Relaxed structures from a DFT study of interstitial C near the interface of SiO2 on the polar faces of 4H-SiC

They can include metastable forms and reference structures, such as a clean host or a free molecule. Learned potentials proposed many of the starting structures, and made any amorphous part.

A periodic cell (C92H8O63Si120, charge +2), relaxed in r2SCAN:
283
Lattice="11.0972 0 0 -0.4268 11.089 0 -0.8096 0.6209 25.9901" pbc="T T T"
C 4.05 4.656 0.504
C 3.165 7.635 0.612
C 10.84 0.116 0.742
C 7.955 1.05 0.733
C 4.925 1.691 0.662
C 1.883 2.392 0.741
C 0.956 5.305 0.71
C 6.161 6.854 0.683
C 8.271 9.024 0.677
C 2.302 10.558 0.714
C 10.005 3.055 0.774
C 7.033 3.892 0.765
C 9.177 6.073 0.798
C 0.181 8.29 0.783
C 5.38 9.701 0.779
Si 3.607 2.942 1.242
Si 2.732 5.846 1.174
Si 5.733 5.114 1.297
Si 1.883 8.818 1.343
Si 7.164 10.355 1.321
Si 4.341 0.084 1.374
Si 1.438 0.677 1.361
Si 6.596 2.194 1.368
Si 0.598 3.585 1.378
Si 8.735 4.325 1.387
Si -0.233 6.586 1.43
Si 7.856 7.313 1.355
Si 4.853 7.959 1.372
Si 9.998 9.504 1.372
Si 9.64 1.381 1.498
C 2.743 5.844 3.118
C 1.468 0.667 3.238
C 6.595 2.155 3.236
C 3.615 2.903 3.16
C 5.726 5.11 3.189
C 7.873 7.319 3.225
C 4.875 8.063 3.215
C 1.901 8.806 3.217
C 9.998 9.521 3.245
C 7.033 10.311 3.189
C 4.043 11.022 3.212
C 9.602 1.389 3.324
C 0.614 3.61 3.251
C 8.733 4.358 3.254
C -0.226 6.573 3.277
Si 2.33 4.127 3.83
Si 4.44 6.323 3.839
Si 6.595 8.559 3.847
Si 6.175 0.44 3.866
Si 3.173 1.188 3.858
Si 0.211 1.9 3.922
Si 8.301 2.639 3.9
Si 5.306 3.389 3.853
Si 10.442 4.845 3.895
Si 7.437 5.591 3.861
Si 1.489 7.07 3.855
Si 9.582 7.803 3.892
Si 3.596 9.296 3.867
Si 0.617 10.028 3.881
Si 8.742 10.756 3.91
C 6.167 0.415 5.744
C 3.186 1.168 5.748
C 5.312 3.38 5.742
C 2.341 4.125 5.731
C 7.44 5.595 5.743
C 4.451 6.341 5.728
C 1.491 7.073 5.742
C 6.588 8.564 5.731
C 3.607 9.303 5.748
C 0.202 1.896 5.788
C 8.297 2.632 5.769
C 10.442 4.849 5.766
C 9.583 7.807 5.765
C 0.62 10.029 5.766
C 8.723 10.754 5.776
Si 1.48 0.666 6.409
Si 9.579 1.397 6.396
Si 6.586 2.138 6.386
Si 3.612 2.893 6.393
Si 0.637 3.629 6.39
Si 8.728 4.362 6.383
Si 5.73 5.109 6.373
Si 2.758 5.843 6.393
Si -0.218 6.577 6.38
Si 7.865 7.325 6.373
Si 4.882 8.065 6.38
Si 1.904 8.796 6.396
Si 10.01 9.529 6.408
Si 7.014 10.276 6.404
Si 4.036 11.023 6.397
C 5.726 5.111 8.247
C -0.213 6.582 8.249
C 7.861 7.333 8.241
C 1.48 0.67 8.29
C 9.577 1.391 8.26
C 6.581 2.126 8.261
C 3.613 2.884 8.284
C 0.643 3.628 8.261
C 8.73 4.358 8.252
C 2.758 5.842 8.282
C 4.886 8.064 8.266
C 1.907 8.797 8.278
C 10.011 9.535 8.283
C 7.014 10.28 8.287
C 4.035 11.02 8.285
Si 6.992 3.858 8.85
Si 9.162 6.114 8.84
Si 7.874 0.918 8.927
Si 4.883 1.651 8.948
Si 1.909 2.401 8.933
Si 10.039 3.107 8.862
Si 4.033 4.608 8.928
Si 1.052 5.347 8.922
Si 6.164 6.831 8.901
Si 3.188 7.565 8.927
Si 0.198 8.301 8.912
Si 8.296 9.046 8.915
Si 5.309 9.783 8.932
Si 2.331 10.522 8.924
Si -0.664 11.266 8.918
C 10.05 3.095 10.719
C 6.984 3.847 10.698
C 9.161 6.12 10.685
C 7.878 0.921 10.832
C 1.907 2.409 10.835
C 4.038 4.609 10.831
C 1.051 5.344 10.827
C 6.166 6.829 10.794
C 3.193 7.567 10.829
C 0.194 8.296 10.799
C 8.295 9.045 10.806
C 5.309 9.782 10.832
C 2.327 10.523 10.808
C -0.668 11.274 10.806
C 4.88 1.649 10.873
Si 8.731 4.354 11.119
Si 1.473 0.675 11.42
Si 5.771 5.091 11.407
Si -0.258 6.562 11.414
Si 7.881 7.299 11.407
Si 1.897 8.798 11.434
Si 10.013 9.543 11.412
Si 9.586 1.426 11.465
Si 6.606 2.161 11.466
Si 3.601 2.9 11.51
Si 0.604 3.623 11.468
Si 2.764 5.843 11.47
Si 4.902 8.058 11.479
Si 7.02 10.279 11.456
Si 4.021 10.996 11.49
C 8.738 4.338 12.842
C 1.478 0.676 13.276
C 5.815 5.078 13.288
C -0.285 6.534 13.316
C 7.9 7.271 13.303
C 1.879 8.794 13.309
C 10.015 9.558 13.281
C 7.019 10.278 13.346
C 9.584 1.452 13.44
C 6.619 2.171 13.4
C 0.566 3.627 13.418
C 2.783 5.857 13.376
C 4.92 8.05 13.422
C 4.019 10.976 13.411
C 3.584 2.918 13.47
Si 7.637 5.437 13.819
Si 8.356 2.878 13.9
Si 10.195 4.793 13.869
Si 4.554 6.294 13.945
Si 1.421 7.07 13.916
Si 9.596 7.815 13.87
Si 0.618 10.044 13.898
Si 8.729 10.779 13.946
Si 6.165 0.423 13.982
Si 3.165 1.146 13.972
Si 0.225 1.876 13.996
Si 5.348 3.408 13.977
Si 6.661 8.525 13.984
Si 3.558 9.211 14.046
Si 2.249 4.191 14.054
C 8.72 4.406 15.167
H 1.263 7.145 15.364
O 9.538 7.953 15.503
O 0.674 10.216 15.546
O 6.027 0.418 15.603
O 2.965 1.032 15.608
O 5.508 3.609 15.614
O 4.788 6.153 15.58
O 6.984 8.569 15.621
O 8.732 10.527 15.582
O 0.432 1.67 15.659
O 2.003 4.464 15.675
O 3.343 8.926 15.669
Si 8.485 9.015 16.149
Si 1.531 0.555 16.217
H 8.703 4.45 16.253
Si 5.185 4.897 16.539
H 10.417 1.766 17.046
Si 2.406 5.108 17.112
O 2.458 6.725 17.121
Si 3.068 8.228 17.118
Si 6.22 0.741 17.155
O 7.435 1.793 17.293
O 3.885 4.539 17.439
O 6.274 5.265 17.675
O 8.745 8.972 17.723
O 1.638 0.425 17.826
O 4.893 1.417 17.825
O 10.023 1.548 17.905
O 4.499 8.212 17.867
O 6.086 10.408 17.9
O 2.039 9.081 18.043
Si 8.615 2.163 18.333
O 1.502 4.555 18.341
O 8.721 3.778 18.51
O 8.957 6.483 18.69
Si 5.593 9.067 18.661
Si 8.391 7.981 18.941
Si 1.429 10.304 18.89
O 6.776 8.053 19.067
Si 4.564 2.225 19.189
O 2.999 2.579 19.326
Si 5.89 5.037 19.271
O 5.508 3.475 19.467
Si 8.706 5.08 19.473
O 0.041 10.004 19.639
O 8.18 1.433 19.722
Si 1.879 3.686 19.664
H 4.833 5.924 19.748
O 7.24 5.238 20.145
O 4.926 9.583 20.063
O 2.48 10.63 20.134
O 0.527 2.973 20.212
O 9.036 8.568 20.295
O 4.946 1.172 20.388
O 9.81 4.87 20.633
Si 4.009 10.767 20.585
Si 10.085 9.673 20.811
O 2.426 4.637 20.893
Si 8.704 1.162 21.207
Si -0.523 3.601 21.285
O 9.267 10.98 21.311
O 9.502 2.475 21.716
O 1.046 6.693 21.756
O 7.343 0.889 22.109
O -0.221 9.028 22.078
Si 1.636 5.235 22.176
O 4.399 10.682 22.292
O 0.389 4.215 22.505
Si 0.17 7.622 22.742
H 3.741 10.348 22.952
Si 5.702 11.636 23.074
O 9.934 6.797 23.186
O 2.511 5.509 23.518
O 5.269 1.711 23.699
O 8.796 4.469 24.1
O 1.107 7.878 24.061
O 3.932 8.22 24.25
O 2.334 10.075 24.212
O 2.662 1.547 24.31
O 9.746 2.042 24.3
O 4.074 3.683 24.272
O 5.049 5.993 24.301
O 6.648 8.27 24.26
O 8.696 10.389 24.313
O 6.159 10.68 24.264
O -0.01 11.253 24.307
Si 9.563 5.884 24.458
Si 3.654 5.165 24.608
Si 2.41 8.522 24.745
Si 4.106 2.163 24.751
Si 5.307 7.508 24.802
Si 7.315 9.675 24.811
Si 1.495 11.315 24.85
Si 9.623 11.64 24.866
Si 8.79 3.132 25.04
O 7.442 2.118 25.329
O -0.122 5.665 25.277
O 8.525 6.783 25.34
H 0.998 3.036 25.634
H 6.248 4.495 25.66
H -0.65 8.861 25.678
C 4.205 10.989 25.742

A periodic cell (C92H8O63Si120, charge +2), relaxed in r2SCAN:
283
Lattice="11.0972 0 0 -0.4268 11.089 0 -0.8096 0.6209 25.9901" pbc="T T T"
C 5.194 9.21 0.113
C 4.058 4.614 0.485
C 4.925 1.685 0.649
C 3.109 7.539 0.607
C 10.86 0.084 0.748
C 1.89 2.357 0.742
C 0.949 5.269 0.704
C 6.181 6.752 0.673
C 8.266 9.006 0.686
C 2.343 10.534 0.743
C 7.985 1.063 0.767
C 10.027 3.037 0.756
C 7.051 3.852 0.767
C 9.185 6.055 0.79
C 0.189 8.268 0.784
C 5.414 10.215 0.825
Si 3.607 2.922 1.241
Si 2.72 5.787 1.174
Si 5.742 5.055 1.299
Si 4.816 7.809 1.3
Si 1.896 8.784 1.347
Si 7.203 10.365 1.342
Si 4.364 0.101 1.427
Si 1.464 0.638 1.373
Si 6.595 2.183 1.388
Si 0.616 3.559 1.384
Si 8.745 4.311 1.383
Si -0.226 6.564 1.429
Si 7.85 7.285 1.351
Si 10.001 9.469 1.378
Si 9.689 1.367 1.498
C 2.746 5.815 3.117
C 1.472 0.649 3.247
C 6.598 2.137 3.244
C 3.617 2.885 3.161
C 8.742 4.338 3.246
C 5.729 5.083 3.188
C 7.877 7.297 3.219
C 4.881 8.056 3.153
C 1.907 8.784 3.219
C 10.005 9.501 3.249
C 7.052 10.302 3.203
C 9.607 1.373 3.317
C 0.62 3.589 3.251
C -0.221 6.553 3.275
C 4.037 11.031 3.253
Si 2.337 4.108 3.837
Si 4.445 6.31 3.824
Si 6.598 8.541 3.827
Si 6.179 0.423 3.884
Si 3.171 1.176 3.883
Si 0.218 1.88 3.929
Si 8.308 2.623 3.901
Si 5.304 3.371 3.863
Si 10.449 4.828 3.896
Si 7.441 5.572 3.858
Si 1.495 7.05 3.855
Si 9.586 7.783 3.892
Si 3.603 9.283 3.854
Si 0.624 10.007 3.886
Si 8.753 10.736 3.921
C 5.313 3.365 5.746
C 2.344 4.111 5.734
C 7.444 5.58 5.737
C 4.456 6.332 5.715
C 1.494 7.059 5.74
C 6.589 8.551 5.716
C 3.613 9.288 5.74
C 6.174 0.404 5.754
C 3.184 1.16 5.764
C 0.203 1.883 5.79
C 8.301 2.618 5.767
C 10.445 4.835 5.764
C 9.586 7.793 5.763
C 0.625 10.015 5.768
C 8.731 10.742 5.781
Si 1.481 0.654 6.418
Si 9.583 1.385 6.402
Si 6.59 2.127 6.393
Si 3.613 2.882 6.405
Si 0.64 3.616 6.394
Si 8.731 4.349 6.384
Si 5.733 5.099 6.37
Si 2.762 5.832 6.391
Si -0.215 6.564 6.381
Si 7.866 7.313 6.368
Si 4.887 8.054 6.376
Si 1.911 8.783 6.395
Si 10.016 9.515 6.412
Si 7.019 10.262 6.405
Si 4.039 11.01 6.4
C 8.732 4.35 8.249
C 5.728 5.104 8.243
C -0.211 6.573 8.247
C 7.862 7.324 8.235
C 1.48 0.661 8.294
C 9.579 1.383 8.262
C 6.583 2.118 8.263
C 3.615 2.877 8.29
C 0.645 3.619 8.261
C 2.761 5.834 8.278
C 4.888 8.055 8.261
C 1.911 8.788 8.276
C 10.014 9.526 8.284
C 7.017 10.269 8.285
C 4.036 11.011 8.285
Si 9.163 6.107 8.839
Si 7.876 0.909 8.929
Si 1.91 2.393 8.939
Si 10.04 3.1 8.865
Si 6.994 3.851 8.851
Si 4.035 4.601 8.93
Si 1.054 5.339 8.923
Si 6.166 6.824 8.9
Si 3.191 7.558 8.927
Si 0.201 8.292 8.914
Si 8.299 9.037 8.916
Si 5.311 9.775 8.932
Si 2.333 10.514 8.927
Si -0.663 11.258 8.923
Si 4.884 1.643 8.953
C 10.05 3.091 10.719
C 6.984 3.844 10.696
C 9.162 6.116 10.682
C 7.878 0.917 10.832
C 1.907 2.405 10.836
C 4.038 4.605 10.83
C 1.051 5.339 10.825
C 6.166 6.826 10.791
C 3.194 7.564 10.826
C 0.195 8.291 10.798
C 8.296 9.04 10.804
C 5.31 9.778 10.83
C 2.328 10.519 10.809
C -0.668 11.269 10.806
C 4.88 1.645 10.873
Si 8.732 4.351 11.12
Si 1.473 0.67 11.424
Si 5.771 5.089 11.407
Si -0.258 6.558 11.415
Si 7.882 7.295 11.407
Si 1.898 8.795 11.436
Si 10.014 9.538 11.414
Si 9.586 1.422 11.468
Si 6.606 2.159 11.468
Si 3.601 2.897 11.514
Si 0.604 3.619 11.471
Si 2.764 5.84 11.469
Si 4.901 8.056 11.479
Si 7.02 10.274 11.456
Si 4.022 10.993 11.493
C 8.737 4.337 12.842
C 1.476 0.675 13.276
C 5.814 5.079 13.284
C -0.287 6.533 13.315
C 7.899 7.27 13.301
C 1.878 8.795 13.309
C 10.015 9.556 13.28
C 7.019 10.277 13.34
C 9.583 1.451 13.438
C 6.618 2.174 13.398
C 0.564 3.626 13.418
C 2.782 5.858 13.37
C 4.917 8.053 13.418
C 4.019 10.977 13.411
C 3.583 2.919 13.471
Si 7.635 5.436 13.819
Si 8.355 2.877 13.9
Si 10.194 4.792 13.87
Si 4.552 6.298 13.94
Si 1.42 7.071 13.915
Si 9.594 7.815 13.872
Si 0.617 10.044 13.903
Si 8.728 10.778 13.945
Si 6.167 0.424 13.981
Si 3.164 1.146 13.974
Si 0.224 1.875 14.001
Si 5.346 3.412 13.98
Si 6.659 8.526 13.982
Si 2.246 4.194 14.055
Si 3.556 9.215 14.052
C 8.718 4.406 15.166
H 1.261 7.145 15.362
O 9.531 7.954 15.503
O 0.67 10.218 15.549
O 6.05 0.42 15.598
O 2.959 1.032 15.605
O 5.507 3.627 15.611
O 4.784 6.167 15.57
O 6.98 8.572 15.616
O 8.731 10.529 15.577
O 0.427 1.669 15.661
O 1.99 4.487 15.669
O 3.334 8.944 15.672
Si 8.479 9.019 16.149
Si 1.53 0.556 16.228
H 8.699 4.449 16.252
Si 5.177 4.916 16.537
H 10.403 1.765 17.083
Si 2.392 5.14 17.105
O 2.444 6.756 17.116
Si 3.063 8.258 17.134
Si 6.206 0.764 17.154
O 7.438 1.8 17.305
O 3.87 4.567 17.426
O 4.875 1.493 17.743
O 6.263 5.294 17.669
O 8.732 8.988 17.721
O 1.642 0.443 17.831
O 10.013 1.56 17.946
O 4.503 8.222 17.859
O 6.045 10.441 17.919
O 2.048 9.114 18.068
O 1.481 4.589 18.328
Si 8.6 2.18 18.359
O 8.708 3.799 18.514
O 8.931 6.509 18.703
Si 5.558 9.099 18.692
Si 8.369 8.011 18.95
Si 1.454 10.346 18.93
Si 4.541 2.248 19.137
O 6.76 8.093 19.083
O 2.971 2.6 19.284
Si 5.865 5.069 19.264
O 5.461 3.516 19.444
Si 8.681 5.102 19.476
Si 1.863 3.705 19.639
O 0.04 10.059 19.649
H 4.82 5.971 19.737
O 8.158 1.477 19.76
O 7.214 5.251 20.147
O 4.875 9.589 20.075
O 0.508 3.004 20.197
O 2.484 10.684 20.166
O 4.958 1.194 20.291
O 9.032 8.608 20.291
O 9.783 4.893 20.64
Si 4.023 10.809 20.669
Si 10.073 9.72 20.806
O 2.418 4.65 20.873
Si 8.672 1.198 21.247
Si -0.536 3.627 21.276
O 9.234 11.008 21.334
O 9.505 2.503 21.744
O 1.042 6.713 21.735
O -0.237 9.059 22.071
O 7.339 0.98 22.196
Si 1.632 5.256 22.151
O 4.415 10.799 22.273
O 0.383 4.241 22.495
Si 0.163 7.65 22.711
Si 5.637 11.521 23.024
O 9.925 6.817 23.161
O 2.513 5.508 23.497
O 5.437 1.639 23.997
O 8.846 4.472 24.061
O 1.062 7.877 24.052
O 4.05 3.66 24.17
O 3.849 7.944 24.207
O 6.215 10.652 24.247
O 2.744 1.451 24.307
O 9.741 1.982 24.311
O 5.131 5.884 24.302
O 6.631 8.226 24.272
O 2.388 10.008 24.333
O 8.739 10.32 24.342
O 0.035 11.239 24.326
Si 9.588 5.911 24.434
Si 3.669 5.156 24.565
H 6.607 2.005 24.707
Si 2.403 8.444 24.733
Si 4.087 2.203 24.764
Si 5.3 7.429 24.78
Si 7.319 9.632 24.807
Si 1.542 11.245 24.879
Si 9.658 11.576 24.875
Si 8.917 3.173 25.009
O 7.438 2.163 25.327
O -0.117 5.645 25.269
O 8.532 6.765 25.332
H 1.008 3 25.635
H 6.248 4.485 25.663
H -0.638 8.838 25.68

A periodic cell (C92H8O63Si120, charge +1, net moment 1 μB), relaxed in r2SCAN:
283
Lattice="11.0972 0 0 -0.4268 11.089 0 -0.8096 0.6209 25.9901" pbc="T T T"
C 4.043 4.597 0.523
C 4.92 1.599 0.648
C 7.942 1.009 0.694
C 0.951 5.264 0.743
C 6.133 6.824 0.694
C 3.127 7.539 0.682
C 8.242 8.994 0.661
C 5.173 9.768 0.663
C 10.841 0.064 0.752
C 1.871 2.341 0.759
C 10.008 3.007 0.769
C 7.017 3.853 0.774
C 9.162 6.029 0.794
C 0.156 8.247 0.808
C 2.285 10.536 0.824
Si 3.61 2.862 1.242
Si 2.724 5.777 1.23
Si 6.986 10.287 1.193
Si 6.585 2.143 1.349
Si 5.721 5.085 1.307
Si 7.836 7.287 1.34
Si 1.419 0.638 1.413
Si 0.586 3.538 1.389
Si 8.725 4.277 1.379
Si -0.251 6.544 1.443
Si 4.841 8.011 1.354
Si 1.853 8.771 1.38
Si 9.954 9.462 1.375
Si 3.992 11.04 1.414
Si 9.613 1.323 1.477
C 6.984 10.276 3.133
C 6.575 2.119 3.229
C 3.599 2.863 3.166
C 5.709 5.079 3.197
C 2.727 5.8 3.154
C 7.853 7.29 3.219
C 4.851 8.041 3.216
C 1.878 8.77 3.248
C 1.44 0.64 3.276
C 9.577 1.353 3.312
C 0.598 3.575 3.263
C 8.719 4.324 3.251
C -0.248 6.539 3.29
C 9.97 9.488 3.25
C 4.012 11.005 3.262
Si 5.291 3.354 3.849
Si 2.317 4.085 3.842
Si 4.428 6.302 3.839
Si 6.57 8.541 3.828
Si 6.152 0.401 3.863
Si 3.157 1.153 3.876
Si 0.179 1.866 3.93
Si 8.279 2.603 3.887
Si 10.423 4.811 3.897
Si 7.422 5.563 3.853
Si 1.469 7.034 3.87
Si 9.557 7.773 3.891
Si 3.579 9.274 3.882
Si 0.587 9.997 3.893
Si 8.69 10.719 3.877
C 6.153 0.391 5.749
C 5.295 3.355 5.744
C 2.324 4.096 5.743
C 7.425 5.572 5.741
C 4.436 6.318 5.733
C 6.57 8.542 5.725
C 3.164 1.148 5.767
C 0.177 1.872 5.797
C 8.278 2.608 5.764
C 10.425 4.824 5.771
C 1.472 7.047 5.755
C 9.564 7.782 5.768
C 3.587 9.278 5.765
C 0.599 10.004 5.778
C 8.697 10.729 5.761
Si 1.459 0.645 6.414
Si 9.556 1.37 6.389
Si 6.569 2.114 6.383
Si 3.596 2.869 6.4
Si 0.619 3.604 6.393
Si 8.71 4.337 6.378
Si 5.714 5.086 6.368
Si 2.743 5.818 6.394
Si -0.238 6.553 6.381
Si 7.846 7.304 6.366
Si 4.868 8.043 6.379
Si 1.886 8.774 6.401
Si 9.986 9.508 6.401
Si 6.996 10.253 6.399
Si 4.02 11.002 6.399
C 5.712 5.095 8.247
C 7.846 7.316 8.239
C 1.463 0.654 8.297
C 9.56 1.373 8.258
C 6.567 2.11 8.261
C 3.599 2.869 8.292
C 0.629 3.612 8.265
C 8.715 4.341 8.251
C 2.744 5.825 8.286
C -0.229 6.566 8.252
C 4.872 8.047 8.268
C 1.891 8.781 8.285
C 9.993 9.52 8.282
C 6.999 10.263 8.286
C 4.021 11.005 8.29
Si 6.979 3.842 8.846
Si 9.146 6.099 8.837
Si 7.859 0.902 8.923
Si 4.869 1.637 8.949
Si 1.895 2.386 8.936
Si 10.024 3.091 8.859
Si 4.02 4.594 8.929
Si 1.037 5.332 8.922
Si 6.15 6.816 8.898
Si 3.174 7.551 8.927
Si 0.181 8.287 8.911
Si 8.281 9.031 8.912
Si 5.295 9.769 8.929
Si 2.317 10.508 8.925
Si -0.68 11.251 8.917
C 10.04 3.087 10.718
C 6.974 3.839 10.695
C 9.149 6.112 10.683
C 7.867 0.914 10.83
C 1.896 2.401 10.838
C 4.027 4.601 10.832
C 1.04 5.335 10.829
C 6.155 6.821 10.793
C 3.181 7.56 10.83
C 0.182 8.287 10.799
C 8.285 9.036 10.804
C 5.299 9.775 10.83
C 2.317 10.515 10.81
C -0.679 11.266 10.805
C 4.87 1.642 10.873
Si 8.721 4.346 11.115
Si 1.462 0.666 11.421
Si 5.761 5.085 11.402
Si -0.27 6.554 11.413
Si 7.87 7.292 11.404
Si 1.885 8.792 11.434
Si 10.003 9.535 11.41
Si 9.577 1.419 11.462
Si 6.596 2.156 11.462
Si 3.591 2.894 11.511
Si 0.594 3.615 11.47
Si 2.754 5.836 11.469
Si 4.891 8.053 11.475
Si 7.009 10.272 11.45
Si 4.013 10.99 11.488
C 8.732 4.337 12.838
C 1.472 0.673 13.276
C 5.807 5.078 13.28
C -0.294 6.533 13.315
C 7.892 7.269 13.301
C 1.87 8.794 13.309
C 10.01 9.557 13.278
C 7.013 10.279 13.336
C 9.58 1.454 13.436
C 6.613 2.175 13.393
C 0.56 3.627 13.424
C 2.776 5.857 13.374
C 4.912 8.055 13.416
C 4.015 10.978 13.407
C 3.577 2.919 13.473
Si 7.628 5.436 13.813
Si 8.349 2.878 13.896
Si 10.187 4.792 13.868
Si 4.548 6.299 13.935
Si 1.413 7.071 13.915
Si 9.587 7.815 13.867
Si 0.611 10.045 13.906
Si 8.723 10.782 13.933
Si 6.163 0.427 13.975
Si 3.162 1.145 13.97
Si 0.224 1.874 13.999
Si 5.342 3.411 13.975
Si 6.654 8.529 13.98
Si 3.55 9.218 14.043
Si 2.244 4.195 14.061
C 8.711 4.407 15.162
H 1.253 7.144 15.363
O 9.529 7.96 15.499
O 6.054 0.44 15.593
O 2.97 1.026 15.603
O 5.51 3.63 15.607
O 4.794 6.173 15.565
O 6.983 8.583 15.614
O 0.669 10.221 15.555
O 8.729 10.544 15.566
O 0.446 1.671 15.659
O 2.007 4.488 15.682
O 3.325 8.961 15.664
Si 8.483 9.036 16.137
Si 1.544 0.555 16.234
H 8.69 4.454 16.247
Si 5.199 4.925 16.53
H 10.45 1.814 17.02
Si 6.241 0.791 17.144
Si 2.42 5.155 17.111
O 2.463 6.771 17.109
Si 3.088 8.271 17.126
O 7.475 1.829 17.275
O 3.9 4.588 17.433
O 6.3 5.304 17.647
O 4.914 1.517 17.75
O 8.761 9.028 17.705
O 1.683 0.447 17.838
O 4.551 8.227 17.801
O 10.064 1.618 17.887
O 6.091 10.461 17.896
O 2.102 9.128 18.09
Si 8.652 2.229 18.312
O 1.528 4.62 18.353
O 8.762 3.85 18.464
Si 5.593 9.108 18.645
O 8.99 6.555 18.678
Si 8.401 8.046 18.928
O 6.79 8.095 19.037
Si 1.508 10.362 18.952
Si 4.601 2.267 19.154
Si 5.928 5.082 19.249
O 3.043 2.658 19.326
O 5.543 3.526 19.437
Si 8.748 5.141 19.443
O 8.235 1.537 19.714
Si 1.929 3.76 19.677
H 4.878 5.975 19.728
O 0.089 10.07 19.661
O 4.889 9.579 20.015
O 7.283 5.285 20.118
O 0.584 3.041 20.227
O 2.54 10.703 20.187
O 5.014 1.198 20.289
O 9.034 8.666 20.268
O 9.862 4.942 20.595
Si 4.098 10.807 20.674
Si 10.084 9.766 20.795
O 2.457 4.735 20.902
Si 8.724 1.276 21.215
Si -0.477 3.684 21.277
O 9.273 11.073 21.302
O 9.559 2.568 21.721
O 1.081 6.796 21.797
O 7.378 1.107 22.11
O -0.276 9.089 22.072
Si 1.666 5.328 22.19
O 4.579 10.75 22.241
O 0.418 4.31 22.503
Si 0.152 7.71 22.747
Si 6.153 0.559 22.999
O 9.967 6.823 23.216
O 2.516 5.595 23.553
O 5.318 1.662 23.82
O 1.076 8.131 24.044
O 8.904 4.416 24.085
O 3.949 3.651 24.21
O 6.419 10.766 24.158
O 2.692 1.454 24.326
O 9.796 1.94 24.305
O 5.105 5.889 24.339
O 3.851 7.979 24.258
O 6.582 8.272 24.254
H 4.655 10.134 24.43
O 8.842 10.22 24.352
O 0.082 11.124 24.352
Si 9.601 5.863 24.463
Si 3.65 5.146 24.625
Si 4.108 2.164 24.746
O 2.653 10.071 24.713
Si 5.309 7.426 24.823
Si 7.366 9.639 24.789
Si 2.414 8.373 24.861
Si 9.681 11.537 24.881
Si 8.84 3.07 25.022
Si 1.513 11.321 25.017
C 4.021 10.414 25.232
O 7.461 2.133 25.305
O -0.079 5.708 25.288
O 8.507 6.717 25.328
H 0.974 2.975 25.653
H 6.241 4.46 25.67
H -0.663 8.821 25.704
